Relaxed surfaces of Cs2TeO4 (Pnma)

Miller indices refer to the conventional cell with roughly a = 8.4 Å, b = 6.6 Å, c = 11.6 Å. A slab's termination, or an adsorbate's site, needn't be the most stable one. Unless it was free, the lattice is the bulk crystal's, which may come from another functional.

A (010) slab (16 Cs, 32 O and 8 Te atoms), relaxed in r2SCAN+rVV10:
56
Lattice="8.4685 0 0 0 11.5811 0 0 0 29.1694" pbc="T T F"
O 5.687 7.549 8.491
O 1.453 9.822 8.491
Cs 2.653 7.134 9.556
Cs 6.888 10.238 9.556
Cs 4.186 2.444 9.717
Cs 8.42 3.347 9.717
O 8.263 6.491 9.731
O 4.029 10.881 9.731
Te 6.442 6.577 9.821
Te 2.207 10.795 9.821
O 1.544 0.919 9.866
O 5.778 4.872 9.866
O 6.639 1.64 11.229
O 2.404 4.151 11.229
O 5.966 7.389 11.391
O 1.732 9.982 11.391
Te 6.091 0.89 12.799
Te 1.856 4.901 12.799
O 4.278 0.98 12.92
O 0.044 4.81 12.92
O 2.48 6.615 12.851
O 6.714 10.757 12.851
Cs 8.365 8.232 13.04
Cs 4.13 9.14 13.04
Cs 1.38 1.003 13.073
Cs 5.614 4.787 13.073
O 6.833 1.787 14.202
O 2.599 4.004 14.202
O 5.869 7.578 14.967
O 1.635 9.794 14.967
Cs 4.338 2.441 16.129
Cs 0.104 3.349 16.129
Cs 2.854 6.794 16.097
Cs 7.089 10.578 16.097
O 8.425 6.771 16.249
O 4.191 10.601 16.249
O 1.755 0.824 16.318
O 5.989 4.966 16.318
Te 6.612 6.68 16.371
Te 2.378 10.691 16.371
O 6.736 1.599 17.778
O 2.502 4.192 17.778
O 6.064 7.43 17.94
O 1.83 9.941 17.94
Te 6.261 0.786 19.349
Te 2.027 5.004 19.349
O 2.691 6.709 19.303
O 6.925 10.663 19.303
O 4.44 0.7 19.438
O 0.205 5.09 19.438
Cs 0.049 8.234 19.453
Cs 4.283 9.137 19.453
Cs 1.581 1.343 19.613
Cs 5.815 4.447 19.613
O 7.016 1.759 20.678
O 2.781 4.032 20.678

A (001) slab (8 Cs, 16 O and 4 Te atoms), relaxed in r2SCAN+rVV10 with the first 12 atoms held:
28
Lattice="6.5471 0 0 0 8.4685 0 0 0 27.0408" pbc="T T F"
O 1.637 4.293 11.533
Te 1.637 6.113 11.53
Cs 1.637 1.398 11.635
O 0.152 6.747 12.377
O 3.121 6.747 12.377
Cs 4.91 4.294 13.06
Cs 4.91 0.06 13.981
O 0.152 2.513 14.663
O 3.121 2.513 14.663
Cs 1.637 5.632 15.406
O 1.637 0.059 15.508
Te 1.637 1.879 15.511
Cs 1.637 4.057 8.324
O 3.402 1.805 8.933
O 6.419 1.805 8.933
Te 4.91 2.453 9.716
O 4.91 4.283 9.668
O 1.637 6.725 9.812
Cs 4.91 7.263 9.762
O 4.91 1.794 11.426
O 4.91 6.028 15.615
O 1.637 2.491 17.229
Cs 4.91 3.029 17.278
Te 4.91 6.687 17.325
O 4.91 0.049 17.372
O 3.402 6.039 18.107
O 6.419 6.039 18.107
Cs 1.637 8.291 18.717

A (013) slab (32 Cs, 64 O and 16 Te atoms), relaxed in r2SCAN+rVV10 with the first 48 atoms held:
112
Lattice="8.4685 0 0 0 22.8015 0 0 0 29.3817" pbc="T T F"
Cs 8.409 2.526 12.632
Cs 4.294 13.926 12.632
O 5.956 0.638 12.952
Cs 7.071 6.537 12.99
O 4.293 10.331 12.979
Te 6.113 10.329 12.976
O 6.747 12.038 12.952
Cs 5.632 17.938 12.99
Te 6.589 21.73 12.976
O 8.41 21.731 12.979
O 1.722 4.881 13.104
Te 2.355 6.59 13.08
O 4.176 6.589 13.078
Cs 1.398 10.382 13.067
O 2.513 16.282 13.104
O 0.059 17.989 13.078
Te 1.879 17.991 13.08
Cs 2.837 21.783 13.067
Cs 4.175 2.993 13.425
Cs 0.06 14.394 13.425
O 1.675 7.452 14.541
O 6.747 9.481 14.46
O 2.559 18.852 14.541
O 5.956 20.882 14.46
O 6.793 3.828 14.841
O 5.91 15.229 14.841
O 1.722 1.799 14.922
O 2.513 13.199 14.922
Cs 4.294 8.287 15.957
Cs 8.409 19.687 15.957
Cs 7.071 0.897 16.315
O 4.293 4.691 16.304
Te 6.113 4.689 16.301
O 6.747 6.398 16.278
Cs 5.632 12.298 16.315
Te 6.589 16.09 16.301
O 8.41 16.091 16.304
O 5.956 17.799 16.278
O 4.176 0.949 16.403
Te 2.355 0.951 16.406
Cs 1.398 4.743 16.392
O 2.513 10.642 16.429
O 0.059 12.35 16.403
Te 1.879 12.351 16.406
Cs 2.837 16.143 16.392
O 1.722 22.043 16.429
Cs 0.06 8.754 16.75
Cs 4.175 20.155 16.75
O 2.507 1.663 8.354
O 5.741 3.774 8.368
O 1.727 13.064 8.354
O 6.962 15.175 8.368
Cs 8.378 8.118 9.422
Cs 4.325 19.519 9.422
Cs 2.728 4.399 9.612
O 8.328 4.978 9.593
Cs 1.506 15.8 9.612
O 4.375 16.379 9.593
Cs 5.612 1.06 9.696
Te 6.515 4.762 9.673
O 5.805 6.447 9.717
Cs 7.091 12.46 9.696
Te 6.187 16.163 9.673
O 6.898 17.848 9.717
Te 1.884 0.717 9.764
O 1.588 10.453 9.828
Te 2.351 12.117 9.764
O 2.646 21.853 9.828
O 0.07 0.528 9.861
O 4.164 11.929 9.861
Cs 4.117 8.718 10.204
Cs 0.117 20.118 10.204
O 6.091 3.929 11.248
O 6.612 15.329 11.248
O 2.499 1.602 11.252
O 1.735 13.003 11.252
O 6.768 9.464 11.502
O 5.935 20.864 11.502
O 1.737 7.451 11.59
O 2.497 18.851 11.59
O 6.731 3.829 17.792
O 5.972 15.23 17.792
O 1.701 1.816 17.88
O 2.534 13.217 17.88
O 2.377 7.351 18.133
O 5.97 9.677 18.13
O 1.857 18.752 18.133
O 6.733 21.078 18.13
Cs 4.352 2.562 19.178
Cs 8.351 13.963 19.178
O 8.398 10.751 19.52
O 4.305 22.152 19.52
O 6.88 0.827 19.554
Te 6.585 10.563 19.618
O 5.823 12.228 19.554
Te 6.118 21.964 19.618
O 2.664 4.832 19.665
Te 1.953 6.517 19.709
Cs 2.857 10.22 19.685
O 1.571 16.233 19.665
Te 2.281 17.918 19.709
Cs 1.378 21.621 19.685
O 0.141 6.302 19.789
Cs 5.74 6.88 19.769
O 4.093 17.702 19.789
Cs 6.962 18.281 19.769
Cs 0.09 3.162 19.96
Cs 4.144 14.562 19.96
O 2.727 7.505 21.014
O 5.961 9.616 21.027
O 1.507 18.906 21.014
O 6.742 21.017 21.027

A (111) slab (24 Cs, 48 O and 12 Te atoms), relaxed in r2SCAN+rVV10 with the first 32 atoms held:
84
Lattice="10.7042 0 0 4.0045 12.6866 0 0 0 30.5439" pbc="T T F"
Cs 12.407 5.909 12.753
Cs 3.9 2.071 12.897
Cs 8.114 4.274 12.918
Cs 10.311 0.435 13.062
O 7.276 1.093 13.264
O 9.904 7.239 13.705
Cs 11.254 10.258 13.722
O 7.054 8.144 13.752
O 10.404 3.457 14.493
O 2.981 7.846 14.702
O 3.926 10.636 14.695
Te 8.494 7.692 14.77
Te 6.869 1.23 15.036
O 2.549 4.095 15.136
Cs 6.961 11.225 15.051
O 1.678 1.282 15.196
O 6.331 2.947 15.348
O 5.46 0.134 15.408
Te 1.14 3 15.508
Cs 5.053 5.692 15.493
O 8.088 6.28 15.849
O 9.032 9.07 15.842
Te 3.519 9.224 15.774
O 8.309 0.772 16.051
Cs 11.463 6.659 16.822
O 4.959 8.772 16.792
O 12.814 9.677 16.839
O 11.438 3.136 17.28
Cs 8.403 3.794 17.482
Cs 4.109 2.159 17.647
Cs 14.604 12.643 17.626
Cs 10.311 11.007 17.791
O 11.551 3.364 8.412
Cs 12.288 6.488 8.439
Cs 3.658 2.525 8.544
O 13.584 9.519 8.712
Cs 4.561 12.08 9.189
O 10.743 10.349 9.367
O 3.848 5.393 9.626
Te 12.354 9.831 10.017
O 3.991 0.164 10.073
Te 10.963 3.308 10.14
O 6.938 10.039 10.057
Cs 7 0.685 10.393
O 9.721 1.987 10.359
O 5.758 3.356 10.56
O 10.315 4.954 10.598
O 6.583 6.256 10.595
Te 5.215 5.087 10.795
Cs 8.975 7.852 10.763
O 12.147 8.298 10.996
O 13.059 11.117 11.123
Te 7.557 11.399 11.093
O 1.7 2.905 11.185
Cs 4.79 8.735 12.021
O 6.13 11.909 12.116
O 8.937 10.927 12.182
O 4.627 5.226 12.516
O 7.386 11.69 18.028
O 5.884 5.007 18.428
O 3.077 5.989 18.362
Cs 7.223 8.181 18.523
O 6.309 1.325 19.359
O 9.659 5.799 19.42
Te 4.456 5.517 19.451
O 10.57 8.618 19.548
Te 6.799 11.829 19.749
Cs 3.039 9.064 19.78
O 5.43 10.66 19.949
O 12.402 11.962 19.946
O 2.251 0.873 19.984
O 8.993 2.243 20.185
Cs 11.714 3.544 20.151
Te 7.75 0.922 20.404
O 4.018 4.066 20.47
O 5.076 6.877 20.487
Te 10.363 7.085 20.526
O 8.166 11.523 20.918
O 11.975 6.567 21.177
Cs 7.453 4.837 21.355
O 9.134 7.397 21.832
Cs 4.351 1.705 22
O 7.162 0.865 22.132
Cs 10.43 10.428 22.105

A (100) slab (16 Cs, 32 O and 8 Te atoms), relaxed in r2SCAN+rVV10 with the first 24 atoms held:
56
Lattice="6.5471 0 0 0 11.5811 0 0 0 33.4361" pbc="T T F"
Cs 1.637 6.8 13.881
O 3.426 4.038 14.206
O 6.395 4.038 14.206
O 4.91 6.582 14.159
Te 1.637 10.677 14.363
Te 4.91 4.886 14.839
O 1.637 0.791 15.043
O 0.152 9.829 14.996
O 3.121 9.829 14.996
Cs 4.91 1.01 15.321
Cs 1.637 3.355 16.658
O 4.91 4.883 16.659
O 1.637 6.698 16.777
Cs 4.91 8.226 16.778
Cs 1.637 10.571 18.116
O 3.426 1.752 18.44
O 6.395 1.752 18.44
O 4.91 10.79 18.393
Te 1.637 6.695 18.597
Te 4.91 0.904 19.073
O 0.152 7.543 19.231
O 3.121 7.543 19.231
O 1.637 4.999 19.277
Cs 4.91 4.781 19.555
Cs 1.637 3.361 8.236
O 1.637 6.402 8.351
Cs 1.637 10.357 9.735
O 3.428 1.894 9.883
O 6.393 1.894 9.883
O 4.91 10.884 9.926
Te 1.637 6.598 10.154
Te 4.91 1.026 10.507
O 0.167 7.462 10.798
O 3.107 7.462 10.798
O 1.637 4.908 10.871
Cs 4.91 4.885 11.202
O 4.91 1.099 12.33
Cs 1.637 2.404 12.43
Cs 4.91 9.166 12.443
O 1.637 10.677 12.543
O 4.91 0.904 20.894
Cs 1.637 2.415 20.993
Cs 4.91 9.177 21.006
O 1.637 10.482 21.106
Cs 1.637 6.696 22.235
O 3.44 4.119 22.638
O 6.38 4.119 22.638
O 4.91 6.673 22.565
Te 1.637 10.555 22.929
Te 4.91 4.983 23.282
O 1.637 0.697 23.511
O 0.154 9.687 23.553
O 3.119 9.687 23.553
Cs 4.91 1.224 23.701
O 4.91 5.179 25.085
Cs 4.91 8.22 25.201

A (101) slab (16 Cs, 32 O and 8 Te atoms), relaxed in r2SCAN+rVV10 with the first 20 atoms held:
56
Lattice="6.5471 0 0 0 14.347 0 0 0 29.3407" pbc="T T F"
Te 1.637 6.513 12.235
Cs 1.637 2.673 12.642
Cs 4.91 9.917 12.738
O 1.637 13.997 12.851
Cs 4.91 14.337 12.946
Te 1.637 12.227 13.303
O 1.637 5.546 13.785
Cs 4.91 5.533 14.138
O 0.152 11.916 14.315
O 3.121 11.916 14.315
O 3.426 2.431 15.026
O 6.395 2.431 15.026
Cs 1.637 8.814 15.202
O 4.91 8.801 15.556
Te 4.91 2.12 16.038
Cs 1.637 0.01 16.395
O 4.91 0.35 16.49
Cs 1.637 4.43 16.603
Cs 4.91 11.674 16.699
Te 4.91 7.834 17.105
O 3.37 11.763 8.358
O 6.45 11.763 8.358
Cs 1.637 3.644 8.473
O 4.91 3.978 8.741
Te 4.91 11.443 9.264
Cs 1.637 9.553 9.491
O 4.91 9.653 9.698
Cs 1.637 13.759 9.727
Cs 4.91 6.754 9.987
O 3.402 1.897 10.235
O 6.418 1.897 10.235
Te 4.91 2.921 10.233
O 1.637 5.52 10.699
O 4.91 12.414 10.816
O 4.91 3.981 11.717
O 1.637 11.128 11.856
O 0.143 7.554 12.258
O 3.131 7.554 12.258
O 3.417 6.793 17.083
O 6.404 6.793 17.083
O 4.91 3.219 17.485
O 1.637 10.366 17.624
O 1.637 1.933 18.525
O 4.91 8.827 18.641
Te 1.637 11.426 19.108
O 0.129 12.45 19.106
O 3.145 12.45 19.106
Cs 1.637 7.593 19.354
Cs 4.91 0.587 19.614
O 1.637 4.694 19.643
Cs 4.91 4.794 19.85
Te 1.637 2.904 20.076
O 1.637 10.369 20.6
Cs 4.91 10.703 20.868
O 0.097 2.584 20.982
O 3.177 2.584 20.982

A (011) slab (16 Cs, 32 O and 8 Te atoms), relaxed in r2SCAN+rVV10 with the first 28 atoms held:
56
Lattice="8.4685 0 0 0 13.3036 0 0 0 27.3259" pbc="T T F"
O 6.747 3.211 11.543
O 5.956 9.863 11.543
Cs 5.632 6.578 11.741
Cs 7.071 13.23 11.741
Te 2.355 0.018 11.793
O 4.176 0.015 11.791
O 0.059 6.667 11.791
Te 1.879 6.67 11.793
O 1.675 1.494 12.627
O 2.559 8.146 12.627
O 2.513 5.201 12.668
O 1.722 11.853 12.668
Cs 4.294 2.925 13.437
Cs 8.409 9.577 13.437
Cs 0.06 3.726 13.889
Cs 4.175 10.378 13.889
O 6.747 1.45 14.658
O 5.91 5.158 14.698
O 5.956 8.102 14.658
O 6.793 11.809 14.698
Te 6.589 6.634 15.533
O 8.41 6.636 15.534
O 4.293 13.288 15.534
Te 6.113 13.285 15.533
Cs 1.398 0.074 15.585
Cs 2.837 6.725 15.585
O 2.513 3.44 15.783
O 1.722 10.092 15.783
Cs 4.335 0.292 8.373
Cs 8.368 6.944 8.373
O 6.919 4.657 9.008
O 5.784 11.308 9.008
O 6.85 1.67 9.059
O 5.853 8.321 9.059
O 4.364 3.14 9.738
O 8.339 9.792 9.738
Te 6.19 3.193 9.804
Te 6.513 9.845 9.804
Cs 1.462 3.29 10.031
Cs 2.772 9.942 10.031
O 1.803 0.025 10.058
O 2.431 6.677 10.058
Cs 5.696 3.362 17.295
O 6.037 6.627 17.268
Cs 7.006 10.014 17.295
O 6.665 13.279 17.268
Te 1.955 3.459 17.522
Te 2.279 10.111 17.522
O 0.13 3.512 17.588
O 4.105 10.164 17.588
O 2.685 1.995 18.318
O 2.616 4.982 18.267
O 1.55 8.647 18.318
O 1.618 11.634 18.267
Cs 0.1 6.36 18.953
Cs 4.134 13.012 18.953

A (012) slab (24 Cs, 48 O and 12 Te atoms), relaxed in r2SCAN+rVV10 with the first 34 atoms held:
84
Lattice="8.4685 0 0 0 17.4809 0 0 0 30.5777" pbc="T T F"
O 5.91 9.442 12.527
Cs 8.409 14.032 12.775
O 2.513 7.465 12.993
O 6.747 3.727 13.247
O 5.956 12.239 13.449
Cs 4.175 14.642 13.465
O 1.675 1.75 13.713
Te 6.589 10.566 13.798
O 8.41 10.568 13.8
Cs 2.837 10.635 13.876
Cs 5.632 6.845 14.532
O 0.059 6.913 14.609
Te 1.879 6.915 14.611
O 6.793 15.731 14.696
Cs 4.294 2.839 14.944
O 2.513 5.242 14.96
O 1.722 13.754 15.162
O 5.956 10.016 15.416
O 6.747 1.047 15.618
Cs 0.06 3.449 15.634
O 2.559 8.039 15.881
Cs 1.398 16.924 16.045
O 4.293 16.856 15.969
Te 6.113 16.854 15.966
Cs 7.071 13.134 16.701
Te 2.355 13.203 16.78
O 4.176 13.201 16.778
O 5.91 4.538 16.865
Cs 8.409 9.128 17.113
O 1.722 11.53 17.128
O 2.513 2.561 17.33
O 6.747 16.304 17.585
Cs 4.175 9.737 17.802
O 1.675 14.327 18.05
O 6.761 14.454 8.498
O 2.42 12.532 8.794
O 4.31 16.223 9.083
Cs 1.473 15.522 9.186
Cs 4.624 1.721 9.254
Te 6.017 15.747 9.53
O 7.034 17.263 9.513
Cs 5.647 12.13 10.15
Te 1.879 11.722 10.317
O 6.911 3.321 10.357
O 2.659 10.075 10.547
O 0.071 11.499 10.47
O 2.009 1.389 10.808
Cs 4.328 7.753 10.757
O 6.043 15.086 11.239
Cs 0.112 8.483 11.389
O 4.375 4.476 11.519
O 6.832 6.104 11.479
Te 6.2 4.394 11.635
O 2.472 12.755 11.708
Cs 1.442 4.232 11.822
Cs 7.2 0.618 12.394
Te 2.444 0.675 12.426
O 4.254 0.659 12.622
O 1.711 16.495 12.614
O 0.02 5.629 17.956
O 5.946 7.275 17.964
Te 6.678 5.613 18.152
Cs 2.966 5.67 18.184
Cs 5.677 2.056 18.756
Te 1.966 1.894 18.943
O 6.706 11.014 18.869
O 2.598 0.185 19.099
O 0.141 1.812 19.058
Cs 4.346 15.286 19.189
O 1.809 8.683 19.339
O 6.244 4.899 19.769
Cs 0.093 16.016 19.821
O 6.894 13.694 20.031
O 4.305 12.27 20.108
O 2.677 2.967 20.221
Te 6.113 12.047 20.26
Cs 1.412 11.64 20.427
Te 1.782 8.022 21.047
O 2.8 6.506 21.065
Cs 0.389 4.567 21.324
Cs 5.707 8.247 21.392
O 0.076 7.546 21.495
O 6.654 11.237 21.784
O 2.527 9.315 22.079

A (210) slab (24 Cs, 48 O and 12 Te atoms), relaxed in r2SCAN+rVV10 with the first 36 atoms held:
84
Lattice="11.5811 0 0 0 15.5941 0 0 0 27.5449" pbc="T T F"
O 6.582 4.584 11.477
O 10.79 12.381 11.477
O 9.829 6.541 11.745
O 7.543 14.338 11.745
O 4.038 5.855 12.244
O 1.752 13.652 12.244
O 4.999 0.015 12.513
O 0.791 7.812 12.513
Cs 9.146 3.706 12.834
Cs 8.226 11.503 12.834
O 0.908 3.642 12.933
O 4.883 11.439 12.933
Te 10.677 7.443 13.083
Te 6.695 15.24 13.083
O 7.543 1.236 13.358
O 9.829 9.033 13.358
Cs 6.8 7.182 13.488
Cs 10.571 14.979 13.488
Cs 4.781 2.915 14.057
Cs 1.01 10.712 14.057
O 1.752 1.063 14.187
O 4.038 8.86 14.187
Te 0.904 2.653 14.461
Te 4.886 10.45 14.461
O 10.674 6.454 14.612
O 6.698 14.251 14.612
Cs 2.435 6.39 14.711
Cs 3.355 14.187 14.711
O 10.79 2.284 15.032
O 6.582 10.081 15.032
O 7.543 4.241 15.301
O 9.829 12.038 15.301
O 1.752 3.556 15.799
O 4.038 11.353 15.799
O 4.999 5.513 16.068
O 0.791 13.31 16.068
O 9.361 1.102 8.425
O 8.011 8.899 8.425
O 0.577 2.391 9.002
O 5.213 10.188 9.002
Cs 8.088 6.078 9.268
Cs 9.284 13.876 9.268
O 4.896 5.939 9.407
O 0.894 13.736 9.407
Te 10.464 2.023 9.542
Te 6.908 9.82 9.542
O 9.63 3.618 9.887
O 7.742 11.415 9.887
Cs 6.84 1.814 10.117
Cs 10.532 9.611 10.117
Cs 1.059 5.029 10.474
Cs 4.731 12.826 10.474
O 4.063 3.309 10.7
O 1.727 11.106 10.7
Te 4.872 4.933 10.913
Te 0.919 12.73 10.913
Cs 2.256 0.917 11.069
O 10.547 1.075 11.109
Cs 3.535 8.714 11.069
O 6.824 8.872 11.109
O 4.757 1.225 16.436
O 1.034 9.022 16.436
Cs 8.046 1.383 16.476
Cs 9.325 9.18 16.476
Te 6.709 5.164 16.632
Te 10.662 12.961 16.632
O 7.518 6.788 16.845
O 9.854 14.585 16.845
Cs 10.522 5.068 17.071
Cs 6.85 12.865 17.071
Cs 1.049 0.485 17.428
Cs 4.742 8.282 17.428
O 1.951 6.478 17.658
O 3.839 14.275 17.658
Te 4.674 0.276 18.003
Te 1.117 8.073 18.003
O 6.685 4.158 18.138
O 10.687 11.955 18.138
Cs 3.493 4.018 18.276
Cs 2.297 11.815 18.276
O 11.004 7.705 18.543
O 6.368 15.502 18.543
O 3.57 1.197 19.12
O 2.221 8.994 19.12

A (112) slab (24 Cs, 48 O and 12 Te atoms), relaxed in r2SCAN+rVV10 with the first 34 atoms held:
84
Lattice="10.7042 0 0 -2.6952 15.5382 0 0 0 29.4193" pbc="T T F"
Cs -0.105 0.681 12.434
O 0.576 15.176 12.486
O 8.088 7.246 12.667
O 3.926 11.746 12.892
Cs 4.109 2.773 13.125
O 0.733 3.815 13.073
Cs 6.961 12.198 13.411
Cs 8.403 4.381 13.465
O -1.672 9.905 13.508
Te 3.519 10.073 13.491
Cs 0.759 7.31 13.708
O -1.24 13.611 14.236
Te 0.169 14.767 14.215
O 4.959 9.333 14.323
O 6.4 1.516 14.376
O 5.682 14.768 14.384
O 2.11 10.18 14.643
O 5.899 5.358 14.777
O 2.327 0.77 15.036
O 1.609 14.022 15.043
O 3.05 6.205 15.096
Te 7.84 0.771 15.204
O 9.249 1.928 15.183
Cs 7.25 8.228 15.711
Te 4.49 5.465 15.928
O 9.681 5.633 15.911
Cs 1.048 3.34 16.009
Cs -0.394 11.158 15.954
O 7.276 11.723 16.346
Cs 3.9 12.766 16.295
O 4.083 3.792 16.527
O -0.079 8.293 16.753
O 7.433 0.362 16.933
Cs 8.114 14.858 16.985
O 7.101 12.3 8.427
Cs 10.056 2.318 8.461
O 7.308 3.327 8.675
O 8.026 15.171 8.94
Cs 8.245 6.254 9.567
Te 7.635 13.53 9.643
Cs 2.94 0.166 9.664
Cs 4.892 10.97 9.942
Te 6.801 2.764 10.33
O 5.411 1.583 10.356
O -0.278 4.795 10.437
O 1.611 2.552 10.572
O -1.573 13.063 10.583
O -0.992 8.89 10.818
O 6.262 13.705 10.848
O 8.235 1.958 11.131
Te 1.176 4.159 11.334
O 6.337 4.256 11.279
O 2.577 5.307 11.353
O 6.837 9.6 11.434
Cs 0.409 11.547 11.924
O 2.989 9.114 12.035
Te 8.409 8.942 12.079
Cs 3.748 14.729 12.061
Cs 4.948 6.761 12.201
Cs 3.061 8.778 17.218
Te -0.4 6.597 17.34
Cs 4.261 0.809 17.358
O 5.02 6.424 17.385
Cs 7.6 3.991 17.496
O 1.172 5.938 17.985
O 5.432 10.232 18.067
O 1.672 11.282 18.14
Te 6.833 11.379 18.085
O -0.226 13.581 18.289
O 1.747 1.833 18.571
O 9.001 6.648 18.601
O 9.582 2.475 18.837
O 6.398 12.986 18.847
O 8.287 10.743 18.983
Te 1.208 12.774 19.089
O 2.598 13.955 19.064
Cs 3.117 4.569 19.477
Te 0.374 2.008 19.777
Cs 5.069 15.372 19.756
Cs -0.236 9.284 19.852
O -0.017 0.368 20.48
O 0.701 12.211 20.745
O 0.908 3.239 20.993
Cs -2.047 13.22 20.958

A (102) slab (24 Cs, 48 O and 12 Te atoms), relaxed in r2SCAN+rVV10 with the first 32 atoms held:
84
Lattice="6.5471 0 0 0 20.5178 0 0 0 30.8092" pbc="T T F"
Cs 1.637 1.845 12.601
Cs 1.637 8.487 12.97
Cs 4.91 5.04 13.059
O 4.91 8.593 13.307
Cs 4.91 11.683 13.428
O 1.637 16.559 13.797
O 1.637 19.581 13.806
Cs 4.91 19.934 13.782
O 1.637 10.82 14.689
Te 1.637 18.063 14.822
O 3.426 2.41 14.93
O 6.395 2.41 14.93
Te 4.91 8.197 15.091
Cs 4.91 15.697 15.058
O 3.426 7.196 15.433
O 6.395 7.196 15.433
O 0.152 13.322 15.376
O 3.121 13.322 15.376
Te 1.637 12.321 15.719
Cs 1.637 4.821 15.751
O 0.152 18.108 15.879
O 3.121 18.108 15.879
Te 4.91 2.455 15.987
O 4.91 9.698 16.121
Cs 1.637 0.584 17.027
O 4.91 0.936 17.003
O 4.91 3.959 17.012
Cs 1.637 8.835 17.381
O 1.637 11.925 17.502
Cs 1.637 15.478 17.75
Cs 4.91 12.031 17.839
Cs 4.91 18.673 18.208
Cs 1.637 1.369 8.35
O 4.91 1.729 8.471
O 1.637 11.992 8.499
Cs 4.91 4.72 8.799
Cs 4.91 13.131 9.121
O 1.637 3.953 9.669
O 1.637 9.19 9.792
Te 1.637 10.997 10.016
Te 4.91 1.219 10.23
O 3.413 15.896 10.247
O 6.408 15.896 10.247
Cs 4.91 8.78 10.366
O 3.397 0.265 10.573
O 6.424 0.265 10.573
O 0.098 6.308 10.604
O 3.175 6.308 10.604
Te 1.637 5.36 10.842
O 0.14 11.417 10.991
O 3.134 11.417 10.991
Cs 1.637 18.239 10.954
O 4.91 2.734 11.249
Te 4.91 16 11.276
Cs 1.637 14.108 12.217
O 4.91 14.491 12.315
O 4.91 17.497 12.321
O 1.637 4.834 12.589
O 4.91 15.683 18.22
O 1.637 3.021 18.488
O 1.637 6.027 18.494
Cs 4.91 6.409 18.592
Te 1.637 4.518 19.534
O 1.637 17.784 19.561
O 3.413 9.101 19.818
O 6.408 9.101 19.818
Cs 4.91 2.279 19.856
Te 4.91 15.158 19.967
O 3.372 14.21 20.205
O 6.449 14.21 20.205
O 0.123 20.253 20.236
O 3.15 20.253 20.236
Cs 1.637 11.738 20.443
O 0.139 4.621 20.562
O 3.134 4.621 20.562
Te 1.637 19.298 20.579
Te 4.91 9.52 20.793
O 4.91 11.328 21.017
O 4.91 16.564 21.14
Cs 1.637 7.387 21.689
Cs 1.637 15.797 22.011
O 4.91 8.525 22.31
O 1.637 18.789 22.338
Cs 4.91 19.148 22.46
